Relaxed structures: P42/mnm TaO2(100) on R-3m MgCN2(11-20)

6 cells of TaO2(100) on 3 of MgCN2(11-20), with [001] along [1-100]; the film is strained by −1.6% and −4.9% in the plane and +4.0% along its normal. The learned potential PET-MAD placed the film on the substrate, for up to three pairs of terminations. DFT then relaxed up to 6 Å on each side of the interface, with the rest of the substrate held and the rest of the film rigid, and the same atoms of each slab alone.

The interface (36 C, 36 Mg, 72 N, 60 O and 30 Ta atoms), relaxed in r2SCAN+rVV10:
234
Lattice="-2.0766 5.2188 0 -13.116 -5.2188 0 0 0 46.08" pbc="T T F"
N -13.69 -0.654 7.091
N -8.626 -0.654 7.091
N -3.561 -0.654 7.091
C -12.654 -0.001 7.06
C -7.59 -0.001 7.06
C -2.525 -0.001 7.06
N -11.619 0.653 7.088
N -6.555 0.653 7.088
N -1.491 0.653 7.088
Mg -14.146 -2.609 7.346
Mg -9.082 -2.609 7.346
Mg -6.095 2.61 7.346
Mg -15.185 0 8.617
Mg -10.121 0 8.617
Mg -5.056 0 8.617
N -12.722 -3.125 8.774
C -11.619 -2.611 8.766
N -10.517 -2.096 8.768
N -5.453 -2.096 8.768
N -9.735 2.094 8.774
N -4.67 2.094 8.774
C -8.631 2.608 8.766
C -3.567 2.608 8.766
N -2.465 3.123 8.768
Mg -14.15 -2.608 10.406
Mg -9.086 -2.608 10.406
N -13.791 -0.469 10.355
N -8.726 -0.469 10.355
N -3.662 -0.469 10.355
C -12.662 0 10.357
C -7.597 0 10.357
C -2.533 0 10.357
N -11.533 0.468 10.356
N -6.468 0.468 10.356
N -1.404 0.468 10.356
Mg -6.098 2.611 10.406
N -12.761 -3.062 11.99
N -7.697 -3.063 11.99
C -11.622 -2.609 11.99
C -6.558 -2.609 11.99
N -10.483 -2.156 11.99
N -5.419 -2.156 11.99
Mg -10.128 0 11.99
Mg -5.064 0 11.99
Mg 0 0 11.99
N -4.709 2.156 11.99
C -3.57 2.609 11.99
N -2.432 3.062 11.99
Mg -9.09 -2.609 13.611
N -13.799 -0.453 13.611
N -8.735 -0.453 13.611
N -3.671 -0.453 13.611
C -12.661 0 13.611
C -7.596 0 13.611
C -2.532 0 13.611
N -11.522 0.453 13.611
N -6.458 0.453 13.611
N -1.393 0.453 13.611
Mg -6.102 2.609 13.611
Mg -1.038 2.609 13.611
N -12.761 -3.062 15.232
N -7.697 -3.063 15.232
C -11.622 -2.609 15.232
C -6.558 -2.609 15.232
N -10.483 -2.156 15.232
N -5.419 -2.156 15.232
Mg -10.128 0 15.232
Mg -5.064 0 15.232
Mg 0 0 15.232
N -4.709 2.156 15.232
C -3.57 2.609 15.232
N -2.432 3.062 15.232
Mg -9.09 -2.609 16.854
N -13.799 -0.453 16.854
N -8.735 -0.453 16.854
N -3.671 -0.453 16.854
C -12.661 0 16.854
C -7.596 0 16.854
C -2.532 0 16.854
N -11.522 0.453 16.854
N -6.458 0.453 16.854
N -1.393 0.453 16.854
Mg -6.102 2.609 16.854
Mg -1.038 2.609 16.854
N -12.761 -3.062 18.475
N -7.697 -3.063 18.475
C -11.622 -2.609 18.475
C -6.558 -2.609 18.475
N -10.483 -2.156 18.475
N -5.419 -2.156 18.475
Mg -10.128 0 18.475
Mg -5.064 0 18.475
Mg 0 0 18.475
N -4.709 2.156 18.475
C -3.57 2.609 18.475
N -2.432 3.062 18.475
Mg -9.125 -2.638 20.099
N -8.744 -0.473 20.138
N -3.677 -0.453 20.115
C -12.682 -0.01 20.114
C -7.613 -0.008 20.108
C -2.541 0.003 20.109
N -11.543 0.432 20.066
N -6.481 0.455 20.079
N -1.404 0.453 20.104
Mg -6.115 2.605 20.065
Mg -1.058 2.604 20.139
N -13.821 -0.454 20.165
N -5.546 -2.164 21.542
N -10.557 -2.2 21.629
C -11.694 -2.64 21.739
Mg -10.207 -0.071 21.711
Mg -5.119 -0.022 21.703
C -8.734 2.567 21.678
C -3.648 2.587 21.732
N -2.519 3.042 21.677
Mg -0.074 -0.023 21.792
N -9.847 2.076 21.814
N -4.785 2.121 21.776
N -12.831 -3.082 21.85
Mg -6.347 2.568 23.174
N -11.682 0.376 23.3
Mg -9.236 -2.732 23.366
N -8.761 -0.571 23.447
N -3.781 -0.596 23.359
C -12.82 -0.076 23.412
C -7.654 -0.053 23.429
C -2.661 -0.095 23.368
N -1.555 0.414 23.377
N -6.538 0.46 23.391
N -13.95 -0.525 23.511
Mg -1.232 2.544 23.478
N -5.822 -2.25 24.473
N -10.881 -2.238 24.51
N -3.018 2.976 24.621
Mg -10.349 -0.249 24.827
C -11.911 -2.711 24.904
Mg -5.214 -0.252 24.932
C -8.854 2.401 24.921
Mg -2.404 4.975 25.104
N -12.995 -3.198 25.271
N -9.884 1.833 25.329
C -3.455 2.078 25.309
N -3.881 1.119 25.955
O -14.48 -1.302 26.544
O -5.366 -0.903 26.772
O -10.628 -0.238 26.767
O -6.384 1.589 26.769
O -0.979 0.441 26.942
O -9.868 -2.532 26.982
Ta -13.812 -2.915 27.365
Ta -10.569 1.552 27.456
Ta -6.448 3.115 27.829
Ta -4.802 0.778 27.889
Ta -9.401 -1.031 28.202
Ta -14.711 -0.224 28.221
O -12.169 -3.557 28.266
O -7.707 -2.018 28.296
O -3.419 -0.456 28.448
O -8.898 0.868 28.379
O -4.601 2.633 28.389
O -13.177 -1.4 28.584
O -1.911 1.958 28.89
O -11.612 1.02 29.064
O -6.156 0.235 29.188
O -7.34 2.767 29.395
O -10.584 -1.54 29.498
O -2.878 4.532 29.45
Ta -11.22 -3.447 30.174
Ta -6.946 -1.467 30.192
Ta -12.331 -0.6 30.219
Ta -2.57 0.289 30.152
Ta -7.894 0.903 30.197
Ta -3.523 2.653 30.159
O -12.812 -2.48 31.126
O -9.53 1.902 31.086
O -5.125 3.653 31.114
O -4.137 1.021 31.236
O -8.497 -0.716 31.305
O -13.893 0.173 31.301
O -10.126 -2.922 31.734
O -1.413 0.606 31.742
O -2.427 3.18 31.739
O -5.798 -1.159 31.766
O -11.238 -0.293 31.836
O -6.842 1.459 31.781
Ta -13.984 -2.905 32.753
Ta -9.612 -1.166 32.753
Ta -15.022 -0.296 32.753
Ta -5.24 0.574 32.753
Ta -10.65 1.443 32.753
Ta -6.278 3.183 32.753
O -12.393 -3.786 33.748
O -8.021 -2.046 33.748
O -13.431 -1.176 33.748
O -3.649 -0.306 33.748
O -9.059 0.563 33.748
O -4.687 2.303 33.748
O -10.708 -1.605 34.362
O -6.336 0.134 34.362
O -11.746 1.004 34.362
O -1.964 1.874 34.362
O -7.374 2.744 34.362
O -3.002 4.484 34.362
Ta -11.29 -3.346 35.309
Ta -6.918 -1.607 35.309
Ta -12.328 -0.737 35.309
Ta -2.546 0.133 35.309
Ta -7.956 1.003 35.309
Ta -3.584 2.742 35.309
O -12.98 -2.507 36.237
O -8.608 -0.767 36.237
O -14.019 0.103 36.237
O -4.236 0.973 36.237
O -9.647 1.843 36.237
O -5.275 3.582 36.237
O -10.435 -3.008 37.137
O -6.063 -1.269 37.137
O -11.473 -0.399 37.137
O -1.691 0.471 37.137
O -7.101 1.341 37.137
O -2.729 3.08 37.137
Ta -9.703 -1.206 37.722
Ta -5.331 0.533 37.722
Ta -10.741 1.403 37.722
Ta -0.959 2.273 37.722
Ta -6.369 3.143 37.722
Ta -1.997 4.882 37.722
O -13.073 -4.058 38.95
O -8.701 -2.319 38.95
O -14.111 -1.449 38.95
O -4.329 -0.579 38.95
O -9.739 0.291 38.95
O -5.367 2.03 38.95

The strained slab of P42/mnm TaO2(100) alone (60 O and 30 Ta atoms), relaxed in r2SCAN+rVV10:
90
Lattice="-2.0766 5.2188 0 -13.116 -5.2188 0 0 0 25.6" pbc="T T F"
O -9.39 -2.742 6.798
O -5.05 -0.772 6.751
O -10.468 0.061 6.775
O -0.581 0.744 6.752
O -6.014 1.599 6.762
O -1.723 3.572 6.76
Ta -13.858 -2.898 7.728
Ta -6.148 3.192 7.717
Ta -9.566 -1.193 7.827
Ta -10.245 1.555 8.088
Ta -14.685 -0.204 8.151
Ta -4.907 0.66 8.154
O -7.744 -1.773 8.448
O -12.105 -3.529 8.477
O -13.013 -1.23 8.463
O -3.234 -0.369 8.467
O -8.648 0.463 8.483
O -4.392 2.555 8.453
O -1.807 1.893 9.219
O -7.217 2.765 9.204
O -10.554 -1.585 9.366
O -6.13 0.177 9.447
O -11.502 1.064 9.355
O -2.797 4.524 9.438
Ta -11.164 -3.456 10.303
Ta -6.799 -1.724 10.288
Ta -12.283 -0.648 10.3
Ta -2.506 0.228 10.297
Ta -7.917 1.102 10.297
Ta -3.462 2.626 10.292
O -12.798 -2.478 11.196
O -8.411 -0.734 11.21
O -5.086 3.61 11.199
O -13.846 0.125 11.388
O -4.065 0.998 11.385
O -9.493 1.862 11.365
O -10.113 -2.898 11.872
O -5.714 -1.188 11.851
O -11.134 -0.326 11.868
O -1.357 0.575 11.861
O -6.771 1.447 11.865
O -2.384 3.165 11.856
Ta -13.924 -2.924 12.863
Ta -9.552 -1.185 12.863
Ta -14.962 -0.315 12.863
Ta -5.18 0.555 12.863
Ta -10.59 1.424 12.863
Ta -6.218 3.164 12.863
O -12.333 -3.805 13.858
O -7.961 -2.065 13.858
O -13.371 -1.195 13.858
O -3.589 -0.325 13.858
O -8.999 0.544 13.858
O -4.627 2.284 13.858
O -10.648 -1.624 14.472
O -6.276 0.116 14.472
O -11.686 0.985 14.472
O -1.904 1.855 14.472
O -7.314 2.725 14.472
O -2.942 4.464 14.472
Ta -11.23 -3.365 15.419
Ta -6.858 -1.626 15.419
Ta -12.268 -0.756 15.419
Ta -2.486 0.114 15.419
Ta -7.896 0.984 15.419
Ta -3.524 2.723 15.419
O -12.92 -2.526 16.347
O -8.548 -0.786 16.347
O -13.959 0.084 16.347
O -4.176 0.954 16.347
O -9.587 1.824 16.347
O -5.215 3.563 16.347
O -10.375 -3.027 17.246
O -6.003 -1.288 17.246
O -11.413 -0.418 17.246
O -1.631 0.452 17.246
O -7.041 1.322 17.246
O -2.669 3.061 17.246
Ta -9.643 -1.225 17.831
Ta -5.271 0.514 17.831
Ta -10.681 1.384 17.831
Ta -0.899 2.254 17.831
Ta -6.309 3.124 17.831
Ta -1.937 4.863 17.831
O -13.013 -4.077 19.06
O -8.641 -2.338 19.06
O -14.051 -1.468 19.06
O -4.269 -0.598 19.06
O -9.679 0.272 19.06
O -5.307 2.011 19.06
